Relaxed surfaces of La3BaSr8O12 (P4/mmm)

Miller indices refer to the conventional cell with roughly a = 5.2 Å, c = 15.5 Å. A slab's termination, or an adsorbate's site, needn't be the most stable one. Unless it was free, the lattice is the bulk crystal's, which may come from another functional.

A (100) slab (2 Ba, 6 La, 24 O and 16 Sr atoms), relaxed in r2SCAN with the first 24 atoms held:
48
Lattice="5.1788 0 0 0 15.5353 0 0 0 23.5681" pbc="T T F"
O 0 0 10.489
Ba 2.589 0 10.489
Sr 0 2.614 10.489
O 2.589 2.729 10.489
O 0 5.201 10.489
Sr 2.589 5.208 10.489
Sr 0 7.768 10.489
O 2.589 7.768 10.489
O 0 10.334 10.489
Sr 2.589 10.328 10.489
O 2.589 12.807 10.489
Sr 0 12.921 10.489
La 0 0 13.079
O 2.589 0 13.079
O 0 2.631 13.079
Sr 2.589 2.614 13.079
La 0 5.181 13.079
O 2.589 5.201 13.079
O 0 7.768 13.079
Sr 2.589 7.768 13.079
O 2.589 10.334 13.079
La 0 10.354 13.079
O 0 12.904 13.079
Sr 2.589 12.921 13.079
O 2.346 0.022 7.825
Sr 2.592 7.756 7.834
La 0.039 0.082 7.926
Sr 2.578 2.612 7.866
La 5.118 5.207 7.932
La 0.06 10.388 7.921
Sr 2.573 12.932 7.86
O 5.169 2.538 8.01
O 2.779 5.207 8.026
O 0.007 7.631 8.04
O 2.404 10.347 8.024
O 0.004 12.73 8.021
O 0.001 5.205 15.366
O 5.176 10.326 15.364
O 5.177 15.529 15.383
O 2.59 2.7 15.524
O 2.589 7.768 15.52
O 2.591 12.837 15.523
Sr 0 2.646 15.715
Sr 5.178 12.889 15.716
Sr 2.589 5.206 15.774
Sr 0 7.767 15.755
Sr 2.589 10.329 15.775
Ba 2.589 0 16.025

A (201) slab (5 Ba, 15 La, 60 O and 40 Sr atoms), relaxed in r2SCAN with the first 48 atoms held:
120
Lattice="5.1788 0 0 0 31.4992 0 0 0 28.1409" pbc="T T F"
O 0 9.768 11.723
Sr 2.589 9.761 11.722
La 0 25.537 11.727
O 2.589 25.517 11.723
O 2.589 12.207 12.13
Sr 0 12.319 12.149
O 0 28.053 12.146
Sr 2.589 28.069 12.149
O 0 14.898 12.578
Ba 2.589 14.898 12.578
La 0 30.648 12.578
O 2.589 30.648 12.578
O 0 1.744 13.011
Sr 2.589 1.727 13.008
Sr 0 17.477 13.008
O 2.589 17.59 13.027
La 0 4.259 13.43
O 2.589 4.279 13.434
O 0 20.028 13.434
Sr 2.589 20.035 13.435
O 0 6.811 13.856
Sr 2.589 6.811 13.856
Sr 0 22.56 13.856
O 2.589 22.56 13.856
O 2.589 9.342 14.278
La 0 9.362 14.281
O 0 25.092 14.278
Sr 2.589 25.085 14.276
O 0 11.877 14.7
Sr 2.589 11.894 14.703
O 2.589 27.53 14.684
Sr 0 27.643 14.703
La 0 14.472 15.133
O 2.589 14.472 15.133
O 0 30.222 15.133
Ba 2.589 30.222 15.133
Sr 0 1.302 15.562
O 2.589 1.414 15.581
O 0 17.068 15.565
Sr 2.589 17.051 15.562
O 0 3.853 15.988
Sr 2.589 3.86 15.989
La 0 19.583 15.984
O 2.589 19.603 15.988
Sr 0 6.385 16.41
O 2.589 6.385 16.41
O 0 22.134 16.41
Sr 2.589 22.134 16.41
Sr 2.589 2.936 7.768
Sr 0 18.488 7.752
La 0 5.495 7.947
O 0 3.353 8.135
O 2.589 18.716 8.055
Sr 2.589 21.032 8.197
O 2.589 5.32 8.369
O 0 20.925 8.629
Sr 2.589 7.801 8.728
Sr 0 23.469 8.665
O 0 7.765 8.924
O 2.589 23.481 8.922
Sr 2.589 25.961 9.052
La 0 10.24 9.274
O 2.589 10.225 9.294
Sr 2.589 12.741 9.541
O 0 25.907 9.468
Sr 0 28.456 9.523
O 0 12.715 9.682
O 2.589 28.363 9.725
Ba 2.589 30.986 9.673
La 0 15.157 10.023
O 2.589 15.201 9.973
O 2.589 2.241 10.221
Sr 2.589 17.802 10.249
Sr 0 2.187 10.305
O 0 30.934 10.323
O 0 17.936 10.368
Sr 2.589 4.734 10.831
La 0 20.395 10.844
O 2.589 20.473 10.897
O 0 4.672 11.139
Sr 0 7.221 11.343
O 2.589 7.234 11.262
O 0 22.997 11.307
Sr 2.589 22.99 11.296
Sr 2.589 8.9 16.794
La 0 24.692 16.825
O 2.589 24.682 16.843
O 0 8.885 16.998
O 2.589 11.352 17.302
Sr 0 11.468 17.261
O 0 27.147 17.251
Sr 2.589 27.257 17.31
Ba 2.589 14.16 17.93
La 0 29.878 17.909
O 0 1.038 17.998
O 2.589 16.864 17.982
O 2.589 29.862 17.994
Sr 2.589 0.961 18.173
O 0 13.944 18.292
Sr 0 16.748 18.252
O 0 19.276 18.253
O 2.589 3.444 18.406
La 0 3.398 18.51
Sr 2.589 19.194 18.682
O 2.589 21.745 18.819
O 0 5.971 18.851
Sr 2.589 5.893 19.004
Sr 0 21.688 19.057
O 0 24.207 19.061
O 2.589 8.359 19.229
La 0 8.36 19.322
Sr 2.589 24.171 19.487
O 0 10.975 19.731
O 2.589 26.691 19.686
Sr 2.589 10.793 19.816
Sr 0 26.602 19.895
O 0 29.006 19.936
O 2.589 13.095 20.333
La 0 13.191 20.446
Ba 2.589 29.12 20.645

A (101) slab (3 Ba, 9 La, 36 O and 24 Sr atoms), relaxed in r2SCAN with the first 32 atoms held:
72
Lattice="5.1788 0 0 0 16.3757 0 0 0 31.3419" pbc="T T F"
Sr 0 0.023 12.813
O 2.589 0.132 12.849
La 0 8.185 12.804
O 2.589 8.166 12.798
O 0 2.477 13.631
Sr 2.589 2.484 13.633
O 0 10.604 13.611
Sr 2.589 10.62 13.616
Sr 0 4.912 14.443
O 2.589 4.912 14.443
La 0 13.1 14.443
O 2.589 13.1 14.443
O 0 7.347 15.254
Sr 2.589 7.341 15.252
O 0 15.596 15.275
Sr 2.589 15.58 15.269
O 2.589 9.693 16.036
La 0 1.64 16.081
O 2.589 1.659 16.088
Sr 0 9.801 16.072
O 0 4.093 16.899
Sr 2.589 4.093 16.899
O 0 12.281 16.899
Ba 2.589 12.281 16.899
La 0 6.547 17.717
O 2.589 6.528 17.711
Sr 0 14.761 17.726
O 2.589 14.87 17.762
O 0 0.84 18.544
Sr 2.589 0.846 18.546
O 0 8.966 18.524
Sr 2.589 8.982 18.529
Sr 0 2.08 7.684
O 2.589 2.144 8.049
Sr 2.589 4.405 8.576
O 0 4.177 9.031
Sr 0 6.677 9.434
La 0 14.96 9.385
O 2.589 15.06 9.545
O 2.589 6.628 9.702
O 0 0.849 10.157
Sr 2.589 0.998 10.157
Sr 2.589 9.054 10.192
O 0 8.884 10.622
Sr 0 11.353 11.06
La 0 3.358 11.167
O 2.589 3.387 11.201
O 2.589 11.213 11.285
O 0 14.078 11.494
Ba 2.589 13.854 11.8
O 0 5.728 11.978
Sr 2.589 5.775 11.983
Sr 0 3.28 19.338
O 2.589 3.259 19.401
La 0 11.455 19.502
O 2.589 11.422 19.62
O 0 5.746 19.873
O 0 14.104 20.088
Sr 2.589 5.639 20.236
Sr 2.589 13.989 20.17
O 2.589 0.004 20.854
La 0 16.317 20.945
Sr 0 8.015 21.134
O 2.589 7.999 21.262
O 0 10.439 21.455
O 0 2.37 21.654
Sr 2.589 2.287 21.821
Ba 2.589 10.6 22.194
O 2.589 4.648 22.584
La 0 4.391 23.04
O 0 6.53 23.124
Sr 2.589 6.9 23.543
